Relaxed point defects in Ba4SrHf5O15 (R-3m)

Each is one defect in a periodic cell, named by the atoms that it adds and removes. Nearby atoms may have rearranged, and its site needn't be the most stable one. Unless it was free, the lattice is the bulk crystal's, which may come from another functional.

One O vacancy (Ba12Hf15O44Sr3, charge +2), loosely relaxed in r2SCAN:
74
Lattice="-8.8381 -5.1027 0 -8.8381 5.1027 0 -2.946 -1.7009 -12.0203" pbc="T T T"
O -10.324 -4.261 -11.968
Sr -8.652 -1.618 -11.955
O -7.443 0.787 -11.965
O -13.233 0.969 -11.967
Sr -14.77 -1.688 -11.908
Sr -11.759 3.206 -11.932
Hf -11.788 -0.033 -10.865
Hf -17.625 -0.03 -10.783
Hf -5.861 0.017 -10.848
O -10.267 -0.93 -9.771
O -4.315 -0.865 -9.777
O -16.141 -0.889 -9.678
O -14.679 -3.411 -9.619
Ba -11.771 -3.416 -9.557
O -8.796 -3.415 -9.628
O -19.102 -0.884 -9.599
O -13.234 -0.876 -9.633
O -7.331 -0.872 -9.64
Ba -14.712 1.704 -9.633
O -11.734 1.675 -9.628
Ba -8.826 1.686 -9.62
Hf -8.837 -1.703 -8.459
Hf -14.72 -1.705 -8.411
Hf -11.774 3.395 -8.436
O -4.45 -2.531 -7.253
Ba -11.785 0.003 -7.284
O -8.888 0.014 -7.253
O -11.817 -5.081 -7.236
O -16.223 -2.547 -7.218
O -13.261 -2.509 -7.154
O -10.342 -2.53 -7.245
O -7.399 -2.531 -7.195
Ba -17.683 -0.012 -7.203
O -14.74 0.008 -7.221
Ba -5.895 0.013 -7.215
O -10.364 2.543 -7.145
Hf -5.938 -3.375 -6.055
Hf -11.78 -3.392 -5.99
Hf -8.846 1.693 -6.002
Ba -8.815 -1.715 -4.879
O -10.301 -4.288 -4.844
O -7.354 -4.244 -4.795
Ba -14.79 -1.73 -4.827
O -5.891 -1.713 -4.796
Ba -2.95 -1.632 -4.835
O -4.413 0.841 -4.782
O -13.263 0.867 -4.815
O -7.335 0.851 -4.843
O -8.825 3.4 -4.784
O -11.682 -1.72 -4.673
O -10.242 0.767 -4.678
Hf -11.913 0.078 -3.702
Hf -8.843 -5.081 -3.59
Hf -5.914 -0.009 -3.591
Ba -11.825 -3.483 -2.397
Ba -5.899 -3.397 -2.381
O -8.937 -3.294 -2.441
O -4.468 -0.903 -2.369
O -16.181 -0.787 -2.374
O -7.504 -0.819 -2.434
O -1.466 -0.841 -2.382
O -5.892 1.687 -2.377
Ba -8.791 1.776 -2.404
O -13.092 -0.879 -2.301
O -11.669 1.569 -2.296
Hf -14.705 -1.698 -1.178
Hf -11.774 3.379 -1.182
Hf -8.718 -1.773 -1.072
O -10.463 -2.385 -0.167
O -9.063 0.048 -0.172
O -14.721 0.005 -0.005
O -3.008 0.012 -0.03
O -13.248 2.524 -0.006
O -7.401 2.589 -0.034

One O vacancy (Ba12Hf15O44Sr3, charge +1, atomic moments summing to 0.4 μB), loosely relaxed in r2SCAN:
74
Lattice="-8.8381 -5.1027 0 -8.8381 5.1027 0 -2.946 -1.7009 -12.0203" pbc="T T T"
O -10.338 -4.241 -11.989
Sr -14.737 -1.705 -11.971
Sr -8.687 -1.646 -11.973
O -7.435 0.804 -11.97
O -13.241 0.953 -11.97
Sr -11.753 3.249 -11.955
Hf -17.65 -0.015 -10.807
Hf -11.781 -0.025 -10.846
Hf -5.87 0.009 -10.838
O -16.154 -0.882 -9.688
O -10.261 -0.91 -9.744
O -4.34 -0.876 -9.749
O -14.693 -3.41 -9.62
Ba -11.77 -3.412 -9.59
O -8.802 -3.412 -9.628
O -19.116 -0.875 -9.612
O -13.24 -0.866 -9.626
O -7.338 -0.876 -9.634
Ba -14.717 1.701 -9.622
O -11.737 1.684 -9.627
Ba -8.825 1.686 -9.616
Hf -14.724 -1.703 -8.423
Hf -8.831 -1.706 -8.445
Hf -11.775 3.395 -8.436
Ba -11.78 0.002 -7.25
O -11.817 -5.09 -7.237
Ba -8.844 -5.104 -7.207
O -16.219 -2.54 -7.221
O -13.268 -2.53 -7.178
O -10.334 -2.536 -7.244
O -7.385 -2.541 -7.19
O -4.438 -2.538 -7.238
O -14.738 0.004 -7.218
O -8.875 0.009 -7.246
Ba -5.906 0.006 -7.214
O -10.343 2.558 -7.169
Hf -11.781 -3.396 -6.004
Hf -5.917 -3.387 -6.029
Hf -8.844 1.694 -6.009
O -10.302 -4.275 -4.833
Ba -14.762 -1.715 -4.814
O -11.745 -1.708 -4.753
Ba -8.839 -1.7 -4.826
O -5.884 -1.709 -4.798
Ba -2.943 -1.664 -4.82
O -10.285 0.817 -4.753
O -7.345 0.848 -4.831
O -4.412 0.841 -4.795
O -16.194 0.853 -4.797
O -13.246 0.851 -4.798
O -8.826 3.397 -4.793
Hf -8.837 -5.096 -3.587
Hf -11.847 0.038 -3.645
Hf -5.9 -0.007 -3.585
Ba -11.786 -3.417 -2.402
O -8.879 -3.364 -2.405
Ba -5.895 -3.401 -2.383
O -4.447 -0.879 -2.378
O -16.191 -0.819 -2.384
O -7.419 -0.837 -2.403
O -1.462 -0.844 -2.376
Ba -8.822 1.708 -2.405
O -5.887 1.685 -2.373
O -13.159 -0.862 -2.322
O -11.716 1.622 -2.322
Hf -14.718 -1.699 -1.186
Hf -11.778 3.39 -1.186
Hf -8.775 -1.74 -1.128
O -10.421 -2.435 -0.095
O -9 0.036 -0.098
O -14.749 0.007 -0.006
O -3.017 0.016 -0.029
O -13.262 2.546 -0.008
O -7.409 2.595 -0.03

One Hf vacancy (Ba12Hf14O45Sr3, charge -4), loosely relaxed in r2SCAN:
74
Lattice="-8.8381 -5.1027 0 -8.8381 5.1027 0 -2.946 -1.7009 -12.0203" pbc="T T T"
O -13.212 -4.312 -12.015
O -10.281 -4.186 -12.016
O -17.588 -1.713 -12.015
O -11.853 -1.711 -12.015
O -7.416 0.777 -12.013
O -10.344 0.931 -12.013
O -7.453 -4.301 -11.906
O -5.888 -1.604 -11.903
O -13.172 0.797 -11.903
Hf -17.723 -0.029 -10.834
Hf -11.736 -0.026 -10.833
Hf -5.888 0.05 -10.832
Ba -14.728 1.7 -9.801
Ba -11.781 -3.41 -9.654
Ba -8.839 1.702 -9.652
O -14.735 -3.403 -9.557
O -8.853 -3.413 -9.591
O -19.148 -0.858 -9.56
O -16.214 -0.854 -9.591
O -13.237 -0.865 -9.59
O -10.309 -0.852 -9.556
O -7.362 -0.835 -9.589
O -4.417 -0.832 -9.588
O -11.771 1.688 -9.587
Hf -14.73 -1.687 -8.446
Hf -8.821 -1.711 -8.445
Hf -11.795 3.392 -8.423
O -11.788 -5.102 -7.224
O -13.256 -2.557 -7.219
O -10.301 -2.57 -7.216
O -7.36 -2.551 -7.215
O -16.212 -2.539 -7.216
Ba -17.677 -0.005 -7.223
O -14.72 -0.004 -7.211
Ba -11.778 -0.007 -7.212
O -8.835 -0.003 -7.214
Ba -5.893 0.003 -7.215
O -13.258 2.549 -7.223
O -10.31 2.538 -7.227
Hf -11.784 -3.431 -6.014
Hf -14.704 1.712 -6.024
Hf -8.861 1.712 -6.014
O -7.338 -4.234 -4.864
O -11.778 -1.733 -4.869
O -7.389 0.872 -4.861
O -10.289 -4.239 -4.822
Ba -14.725 -1.705 -4.801
Ba -8.837 -1.7 -4.803
O -5.917 -1.688 -4.831
O -13.26 0.821 -4.825
O -10.305 0.822 -4.823
O -4.44 0.868 -4.822
O -8.813 3.416 -4.829
Ba -11.783 3.397 -4.453
Hf -11.783 -0.073 -3.589
Hf -17.613 0.032 -3.585
Hf -5.952 0.032 -3.589
O -4.566 -0.769 -2.454
O -11.785 1.528 -2.455
O -8.781 -3.367 -2.425
O -13.254 -0.926 -2.423
O -10.305 -0.918 -2.425
O -16.132 -0.818 -2.431
O -7.426 -0.823 -2.427
O -5.951 1.731 -2.42
O -10.156 4.332 -2.447
Ba -11.781 -3.578 -2.328
Ba -14.581 1.782 -2.337
Ba -8.986 1.786 -2.329
Hf -14.727 -1.705 -1.181
Hf -8.838 -1.702 -1.181
Sr -5.377 -0.298 -0.173
Sr -11.787 0.595 -0.175
Sr -9.345 4.803 -0.165

One Hf vacancy (Ba12Hf14O45Sr3, charge -3, atomic moments summing to 0.9 μB), loosely relaxed in r2SCAN:
74
Lattice="-8.8381 -5.1027 0 -8.8381 5.1027 0 -2.946 -1.7009 -12.0203" pbc="T T T"
O -13.205 -4.314 -12.014
O -17.581 -1.711 -12.018
O -11.861 -1.709 -12.018
O -7.421 0.775 -12.012
O -7.452 -4.298 -11.911
O -5.888 -1.6 -11.898
O -13.175 0.794 -11.904
Hf -17.719 -0.036 -10.823
Hf -11.738 -0.032 -10.822
Hf -5.888 0.054 -10.823
Ba -5.884 -3.389 -9.77
O -14.736 -3.394 -9.561
Ba -11.783 -3.407 -9.647
O -8.849 -3.415 -9.593
O -19.148 -0.863 -9.566
O -13.24 -0.862 -9.592
O -10.305 -0.86 -9.563
O -16.211 -0.849 -9.592
O -7.363 -0.834 -9.589
O -4.416 -0.828 -9.59
O -11.771 1.689 -9.592
Ba -8.838 1.698 -9.645
Hf -14.729 -1.684 -8.442
Hf -8.82 -1.711 -8.443
Hf -11.8 3.39 -8.423
O -11.783 -5.103 -7.227
O -13.257 -2.56 -7.217
O -10.299 -2.569 -7.215
O -16.213 -2.54 -7.218
O -7.358 -2.549 -7.212
Ba -17.673 -0.003 -7.212
O -14.72 -0.005 -7.208
Ba -11.781 -0.004 -7.218
O -8.839 -0.002 -7.215
Ba -5.893 0.001 -7.22
O -10.313 2.544 -7.225
O -13.256 2.55 -7.217
Hf -11.782 -3.434 -6.015
Hf -14.702 1.711 -6.023
Hf -8.863 1.713 -6.015
O -7.34 -4.235 -4.861
O -11.781 -1.735 -4.869
O -7.389 0.867 -4.864
O -10.295 -4.244 -4.815
Ba -14.732 -1.703 -4.812
Ba -8.837 -1.705 -4.81
O -5.914 -1.689 -4.828
O -13.258 0.819 -4.826
O -10.307 0.819 -4.827
O -4.438 0.864 -4.821
O -8.816 3.414 -4.824
Ba -11.782 3.383 -4.477
Hf -8.779 -5.062 -3.598
Hf -11.783 -0.072 -3.597
Hf -5.949 0.039 -3.598
O -11.785 1.525 -2.457
O -8.782 -3.367 -2.425
O -13.259 -0.928 -2.427
O -10.302 -0.921 -2.429
O -16.146 -0.817 -2.422
O -7.415 -0.823 -2.421
O -4.567 -0.769 -2.449
O -5.952 1.735 -2.425
O -10.149 4.325 -2.435
Ba -11.782 -3.563 -2.326
Ba -14.576 1.778 -2.349
Ba -8.989 1.773 -2.346
Hf -14.727 -1.707 -1.18
Hf -8.838 -1.704 -1.181
Sr -5.379 -0.276 -0.158
Sr -11.786 0.569 -0.185
Sr -0.507 -0.283 -0.141
O -7.323 -2.482 -0.002
O -7.411 2.634 -0.002

One interstitial O atom (Ba12Hf15O46Sr3, charge -2), loosely relaxed in r2SCAN:
76
Lattice="-8.8381 -5.1027 0 -8.8381 5.1027 0 -2.946 -1.7009 -12.0203" pbc="T T T"
O -10.403 -4.251 -11.967
O -13.279 -4.222 -12.001
O -17.652 -1.688 -12.01
Sr -8.87 -1.68 -12.004
O -5.765 -1.718 -11.963
Sr -11.781 -6.576 -11.92
O -10.107 0.668 -11.942
O -14.089 0.218 -11.493
Hf -12.029 0.136 -10.998
Hf -8.826 -5.052 -10.832
Hf -5.913 -0.008 -10.817
O -10.359 -5.971 -9.66
O -14.8 -3.351 -9.678
O -7.412 -0.871 -9.671
Ba -8.92 1.687 -9.657
O -11.89 1.764 -9.685
O -8.921 -3.398 -9.572
Ba -11.803 -3.311 -9.626
O -16.248 -0.794 -9.571
O -10.337 -0.824 -9.626
O -4.439 -0.755 -9.566
Ba -5.985 -3.364 -9.532
O -13.137 -0.911 -9.418
Hf -8.924 -1.658 -8.455
Hf -14.74 -1.678 -8.447
Hf -2.974 -1.676 -8.427
Ba -11.816 0.024 -7.27
O -11.754 -5.103 -7.191
Ba -8.859 -5.087 -7.198
O -13.343 -2.624 -7.169
O -16.23 -2.541 -7.214
O -10.375 -2.489 -7.209
O -7.414 -2.545 -7.183
O -4.457 -2.531 -7.212
O -14.748 0 -7.17
O -8.84 0.013 -7.215
Ba -5.921 0.016 -7.188
O -10.341 2.527 -7.242
Hf -11.803 -3.393 -6.003
Hf -5.925 -3.392 -5.984
Hf -8.842 1.712 -6.021
O -10.264 -4.164 -4.838
O -7.374 -4.237 -4.782
Ba -14.754 -1.692 -4.803
O -11.842 -1.681 -4.812
Ba -8.844 -1.702 -4.814
O -5.917 -1.693 -4.788
O -4.397 0.82 -4.786
O -13.266 0.889 -4.767
O -10.311 0.852 -4.79
O -7.354 0.859 -4.826
O -8.849 3.42 -4.828
Ba -2.959 -1.699 -4.74
Hf -8.873 -5.104 -3.556
Hf -11.799 -0.003 -3.578
Hf -5.85 -0.024 -3.548
O -1.631 -0.783 -2.587
Ba -8.79 1.682 -2.481
Ba -11.797 -3.48 -2.377
O -16.206 -0.856 -2.399
O -10.335 -0.896 -2.413
O -13.249 -0.83 -2.359
O -7.365 -0.829 -2.353
O -4.436 -0.834 -2.36
O -5.885 1.718 -2.428
O -8.843 -3.424 -2.334
Ba -5.851 -3.363 -2.343
O -11.75 1.668 -2.323
Hf -14.779 -1.727 -1.17
Hf -8.856 -1.677 -1.184
Hf -11.584 3.282 -1
O -9.526 3.175 -0.52
O -13.204 -2.579 -0.062
Sr -11.852 -0.227 -0.095
O -4.661 -2.299 -0.031
O -8.931 0.042 -0.036

One interstitial Ba atom (Ba13Hf15O45Sr3, charge +2), loosely relaxed in r2SCAN:
76
Lattice="-8.8381 -5.1027 0 -8.8381 5.1027 0 -2.946 -1.7009 -12.0203" pbc="T T T"
O -7.477 -3.981 -11.998
O -17.454 -1.669 -11.999
O -12.012 -1.67 -12.008
O -5.899 -1.663 -11.999
Sr -8.712 -1.633 -12.016
O -13.149 1.126 -11.99
Ba -14.733 -0.71 -11.382
Hf -8.934 -4.997 -10.78
Hf -5.892 -0.02 -10.763
Hf -11.691 0.101 -10.789
O -14.736 -3.204 -9.842
O -10.358 -5.889 -9.661
O -8.905 -3.295 -9.65
O -10.264 -0.785 -9.662
Ba -11.828 -3.317 -9.642
O -7.345 -0.794 -9.576
O -4.436 -0.799 -9.584
O -11.713 1.796 -9.638
Ba -8.802 1.78 -9.621
Ba -5.89 -3.185 -9.443
O -16.276 -0.662 -9.435
O -13.187 -0.666 -9.447
Hf -8.863 -1.643 -8.404
Hf -2.917 -1.648 -8.409
Hf -14.731 -1.647 -8.31
O -13.281 -2.585 -7.254
O -11.768 -5.07 -7.203
Ba -8.846 -5.036 -7.182
O -16.179 -2.568 -7.225
O -10.327 -2.504 -7.238
O -7.365 -2.53 -7.22
O -4.418 -2.513 -7.213
O -8.866 0.038 -7.192
Ba -11.774 0.075 -7.218
O -10.291 2.618 -7.211
O -14.708 0.006 -7.11
Ba -5.898 0.032 -7.149
Hf -11.781 -3.356 -6.055
Hf -5.898 -3.354 -5.969
Hf -8.836 1.746 -6.004
Ba -2.943 -1.651 -4.859
O -11.806 -1.622 -4.893
O -10.31 -4.195 -4.81
O -7.345 -4.217 -4.784
Ba -14.733 -1.675 -4.784
Ba -8.842 -1.675 -4.823
O -5.917 -1.646 -4.803
O -7.391 0.867 -4.794
O -4.425 0.898 -4.815
O -13.235 0.97 -4.766
O -10.327 0.952 -4.787
O -8.805 3.45 -4.807
Hf -11.783 0.058 -3.693
Hf -8.805 -5.059 -3.609
Hf -5.924 0.045 -3.602
Ba -11.784 -3.578 -2.637
O -13.306 -0.918 -2.532
O -10.257 -0.924 -2.546
O -8.782 -3.375 -2.413
Ba -5.856 -3.382 -2.371
O -4.39 -0.786 -2.431
O -1.497 -0.784 -2.431
Ba -8.873 1.725 -2.377
O -5.946 1.733 -2.416
O -16.261 -0.798 -2.314
O -7.298 -0.797 -2.303
O -11.778 1.626 -2.215
Hf -14.821 -1.693 -1.214
Hf -8.746 -1.698 -1.223
Hf -2.944 -1.577 -1.236
Sr -11.774 -1.194 -0.815
O -10.233 -2.735 -0.053
O -4.496 2.374 -0.054
Sr -8.959 -5.029 -0.002
O -7.396 -2.558 0.001
O -7.339 2.55 -0.001

One interstitial Ba atom (Ba13Hf15O45Sr3, charge +1, atomic moments summing to 0.7 μB), loosely relaxed in r2SCAN:
76
Lattice="-8.8381 -5.1027 0 -8.8381 5.1027 0 -2.946 -1.7009 -12.0203" pbc="T T T"
O -7.497 -3.958 -12.008
O -17.484 -1.669 -12.003
O -11.984 -1.671 -12.009
O -5.896 -1.659 -12.001
Sr -8.731 -1.637 -12.012
O -13.127 1.147 -12
Ba -14.736 -0.667 -11.389
Hf -8.921 -4.996 -10.79
Hf -5.892 -0.015 -10.773
Hf -11.703 0.1 -10.798
O -14.733 -3.222 -9.819
O -10.358 -5.894 -9.658
O -10.264 -0.79 -9.661
Ba -11.825 -3.323 -9.646
O -8.902 -3.301 -9.641
O -7.348 -0.804 -9.572
O -4.432 -0.808 -9.581
O -11.715 1.79 -9.629
Ba -8.796 1.777 -9.627
Ba -5.891 -3.17 -9.435
O -16.282 -0.678 -9.425
O -13.18 -0.681 -9.436
Hf -8.864 -1.641 -8.412
Hf -2.917 -1.644 -8.417
Hf -14.732 -1.645 -8.331
O -11.767 -5.071 -7.2
Ba -8.841 -5.037 -7.187
O -16.177 -2.576 -7.219
O -13.282 -2.59 -7.248
O -10.329 -2.509 -7.239
O -7.366 -2.53 -7.215
O -4.419 -2.514 -7.21
O -8.867 0.035 -7.191
Ba -5.896 0.043 -7.157
Ba -11.776 0.072 -7.216
O -10.289 2.615 -7.213
O -14.709 0.002 -7.107
Hf -11.783 -3.353 -6.053
Hf -5.896 -3.358 -5.971
Hf -8.836 1.745 -6.006
Ba -2.941 -1.66 -4.855
O -11.805 -1.62 -4.894
O -10.31 -4.193 -4.813
O -7.345 -4.208 -4.78
Ba -14.727 -1.676 -4.787
Ba -8.847 -1.675 -4.821
O -5.918 -1.646 -4.809
O -7.393 0.871 -4.794
O -4.424 0.898 -4.817
O -13.236 0.972 -4.771
O -10.326 0.953 -4.791
O -8.801 3.451 -4.813
Hf -11.783 0.053 -3.674
Hf -8.808 -5.064 -3.602
Hf -5.923 0.04 -3.596
Ba -11.785 -3.589 -2.632
O -13.306 -0.91 -2.535
O -10.258 -0.918 -2.55
O -8.786 -3.381 -2.407
Ba -5.855 -3.376 -2.362
O -4.4 -0.787 -2.439
O -1.492 -0.785 -2.442
Ba -8.879 1.729 -2.37
O -5.944 1.728 -2.413
O -16.254 -0.803 -2.332
O -7.31 -0.8 -2.326
O -11.779 1.638 -2.24
Hf -14.807 -1.695 -1.207
Hf -8.759 -1.702 -1.215
Hf -2.944 -1.58 -1.225
Sr -11.775 -1.183 -0.793
Sr -8.94 -5.033 -0.001
O -10.226 -2.739 -0.043
O -7.391 -2.547 0
O -4.503 2.369 -0.045
O -7.341 2.555 -0.002

One interstitial Sr atom (Ba12Hf15O45Sr4, charge +2), loosely relaxed in r2SCAN:
76
Lattice="-8.8381 -5.1027 0 -8.8381 5.1027 0 -2.946 -1.7009 -12.0203" pbc="T T T"
O -10.313 -4.222 -12.003
O -17.377 -1.681 -12.005
O -12.109 -1.68 -12.009
Sr -8.694 -1.678 -12.001
O -5.901 -1.678 -12.011
Sr -3.092 -1.67 -12.014
O -10.307 0.859 -12.013
O -7.416 -4.045 -11.94
O -13.206 1.07 -11.932
Sr -14.727 -0.628 -11.29
Hf -8.907 -5.033 -10.782
Hf -5.893 -0.02 -10.783
Hf -11.713 0.066 -10.791
O -14.73 -3.19 -9.88
O -10.344 -5.942 -9.677
O -10.279 -0.848 -9.683
Ba -11.818 -3.349 -9.639
O -8.881 -3.337 -9.625
O -7.352 -0.805 -9.585
O -4.429 -0.818 -9.599
O -11.72 1.757 -9.617
Ba -8.802 1.757 -9.63
O -16.228 -0.684 -9.478
O -13.229 -0.682 -9.48
Ba -5.896 -3.199 -9.438
Hf -8.867 -1.67 -8.4
Hf -2.915 -1.671 -8.406
Hf -14.731 -1.671 -8.325
O -13.276 -2.607 -7.257
O -11.765 -5.091 -7.199
Ba -8.838 -5.061 -7.187
O -16.189 -2.592 -7.24
O -10.326 -2.528 -7.226
O -7.363 -2.539 -7.208
O -4.422 -2.53 -7.207
O -8.881 0.018 -7.193
Ba -11.781 0.053 -7.216
O -10.294 2.596 -7.203
O -14.709 -0.018 -7.102
Ba -5.897 0.014 -7.141
Hf -11.78 -3.381 -6.037
Hf -5.897 -3.378 -5.957
Hf -8.839 1.725 -5.998
Ba -2.939 -1.674 -4.86
O -11.81 -1.637 -4.898
O -10.313 -4.219 -4.787
O -7.352 -4.231 -4.772
Ba -14.738 -1.705 -4.777
Ba -8.841 -1.701 -4.81
O -5.916 -1.666 -4.798
O -7.383 0.849 -4.797
O -10.324 0.933 -4.759
O -4.421 0.872 -4.794
O -8.799 3.431 -4.805
O -13.237 0.953 -4.739
Hf -11.782 0.015 -3.671
Hf -17.646 0.014 -3.593
Hf -5.925 0.016 -3.587
Ba -11.785 -3.557 -2.561
O -13.287 -0.969 -2.516
O -10.285 -0.982 -2.528
O -8.785 -3.422 -2.369
O -4.407 -0.85 -2.408
O -1.491 -0.85 -2.413
Ba -14.698 1.685 -2.357
Ba -8.873 1.686 -2.368
O -5.941 1.691 -2.386
O -16.24 -0.824 -2.317
O -7.334 -0.813 -2.315
O -11.779 1.529 -2.112
Hf -14.8 -1.722 -1.209
Hf -8.771 -1.726 -1.216
Hf -2.946 -1.636 -1.214
Sr -11.78 -1.025 -0.715
O -10.263 -2.72 -0.059
O -4.467 2.387 -0.06

One interstitial Hf atom (Ba12Hf16O45Sr3, charge +4), loosely relaxed in r2SCAN:
76
Lattice="-8.8381 -5.1027 0 -8.8381 5.1027 0 -2.946 -1.7009 -12.0203" pbc="T T T"
O -10.256 -4.094 -11.995
O -17.85 -1.744 -11.981
O -15.914 0.37 -11.964
O -6.077 -1.754 -11.919
O -12.572 -1.56 -11.802
O -13.372 0.926 -11.756
Hf -14.42 -0.706 -10.917
Hf -5.901 -0.045 -10.878
Hf -8.86 -5.042 -10.813
Hf -11.624 0.146 -10.778
O -14.622 -2.751 -10.113
O -8.676 -3.234 -9.805
O -11.59 1.899 -9.8
O -10.332 -0.865 -9.656
Ba -11.79 -3.358 -9.637
O -4.396 -0.718 -9.633
O -16.042 -0.633 -9.582
Ba -8.76 1.794 -9.628
O -10.222 -5.796 -9.537
O -7.319 -0.621 -9.512
Ba -5.908 -3.072 -9.428
O -13.294 -0.405 -9.372
Hf -8.842 -1.661 -8.417
Hf -2.895 -1.635 -8.412
Hf -14.744 -1.674 -8.184
O -16.209 -2.636 -7.29
O -13.256 -2.64 -7.3
O -10.292 -2.596 -7.268
O -11.766 -5.115 -7.177
Ba -8.845 -5.054 -7.176
O -7.37 -2.538 -7.203
O -8.892 -0.006 -7.194
Ba -11.748 0.055 -7.181
O -13.247 2.555 -7.241
O -10.304 2.562 -7.23
Ba -5.878 -0.029 -7.109
O -14.775 -0.055 -7.038
Hf -11.77 -3.412 -6.025
Hf -5.905 -3.388 -5.956
Hf -8.856 1.69 -6.008
O -11.835 -1.67 -4.911
O -10.317 -4.225 -4.76
Ba -8.847 -1.711 -4.839
O -5.927 -1.701 -4.761
Ba -2.952 -1.704 -4.843
O -4.402 0.81 -4.779
O -13.23 0.927 -4.799
O -10.314 0.855 -4.824
O -7.37 0.855 -4.791
O -8.855 3.413 -4.818
O -7.358 -4.246 -4.742
Ba -14.741 -1.738 -4.734
Hf -11.787 0.007 -3.723
Hf -17.665 -0.023 -3.609
Hf -5.931 -0.005 -3.571
Ba -11.814 -3.577 -2.527
O -10.314 -0.996 -2.514
O -13.355 -0.871 -2.503
O -16.289 -0.927 -2.371
O -11.693 1.628 -2.362
Ba -14.707 1.652 -2.403
Ba -8.89 1.656 -2.434
O -5.836 1.676 -2.403
O -8.718 -3.44 -2.33
O -4.5 -0.94 -2.251
O -1.476 -0.833 -2.275
O -7.414 -0.716 -2.27
Hf -8.819 -1.785 -1.261
Hf -14.831 -1.731 -1.232
Hf -11.781 3.351 -1.207
Sr -11.848 -0.838 -0.733
O -10.316 -2.721 -0.128
Sr -5.816 0.078 -0.069
O -7.368 2.301 -0.137
Sr -8.831 -5.041 -0.039
O -4.465 2.492 -0.038

One interstitial Hf atom (Ba12Hf16O45Sr3, charge +3, atomic moments summing to 0.8 μB), loosely relaxed in r2SCAN:
76
Lattice="-8.8381 -5.1027 0 -8.8381 5.1027 0 -2.946 -1.7009 -12.0203" pbc="T T T"
O -10.248 -4.1 -12
O -17.782 -1.699 -11.999
O -12.132 -1.687 -11.984
O -6.005 -1.727 -11.97
O -16.094 0.755 -11.949
O -13.338 0.918 -11.88
Hf -14.674 -0.353 -11.03
Hf -8.951 -5.045 -10.807
Hf -11.652 0.038 -10.811
Hf -5.89 -0.011 -10.797
O -14.688 -3.221 -9.815
O -8.768 -3.336 -9.658
O -10.32 -0.882 -9.654
O -16.113 -0.743 -9.664
O -11.689 1.775 -9.7
O -10.303 -5.861 -9.588
Ba -11.824 -3.372 -9.625
O -7.363 -0.752 -9.563
O -4.407 -0.808 -9.613
O -13.319 -0.661 -9.565
Ba -8.796 1.737 -9.626
Ba -5.9 -3.043 -9.349
Hf -8.865 -1.678 -8.394
Hf -2.905 -1.675 -8.407
Hf -14.726 -1.733 -8.277
O -16.218 -2.576 -7.262
O -13.255 -2.587 -7.252
O -11.776 -5.107 -7.19
Ba -8.838 -5.065 -7.184
O -10.312 -2.563 -7.23
O -7.374 -2.519 -7.175
O -4.4 -2.54 -7.197
O -14.751 -0.015 -7.156
Ba -11.782 0.036 -7.209
O -8.886 0.013 -7.205
O -10.3 2.576 -7.221
Ba -5.892 0 -7.131
Hf -11.765 -3.403 -6.015
Hf -5.899 -3.394 -5.953
Hf -8.857 1.709 -6.003
O -11.826 -1.673 -4.867
Ba -2.944 -1.696 -4.853
O -10.308 -4.224 -4.771
Ba -14.734 -1.705 -4.756
Ba -8.839 -1.696 -4.814
O -5.903 -1.693 -4.777
O -16.187 0.849 -4.773
O -4.408 0.838 -4.796
O -13.247 0.894 -4.786
O -10.326 0.872 -4.818
O -7.366 0.863 -4.813
O -8.854 3.42 -4.809
Hf -11.78 0.016 -3.672
Hf -17.645 0.008 -3.597
Hf -5.921 0.017 -3.594
Ba -11.794 -3.503 -2.528
O -10.29 -0.966 -2.512
O -16.245 -0.9 -2.386
O -13.293 -0.875 -2.446
Ba -14.705 1.678 -2.39
Ba -8.864 1.677 -2.418
O -5.868 1.691 -2.399
O -8.726 -3.431 -2.341
O -4.461 -0.867 -2.338
O -7.368 -0.769 -2.335
O -1.451 -0.8 -2.313
O -11.736 1.659 -2.325
Hf -2.945 -1.63 -1.27
Hf -14.798 -1.71 -1.22
Hf -8.776 -1.707 -1.224
Sr -11.739 -0.901 -0.619
O -10.256 -2.738 -0.067
O -7.369 2.422 -0.075
Sr -8.903 -5.049 -0.038
Sr -5.761 0.073 -0.036
O -4.47 2.468 -0.021
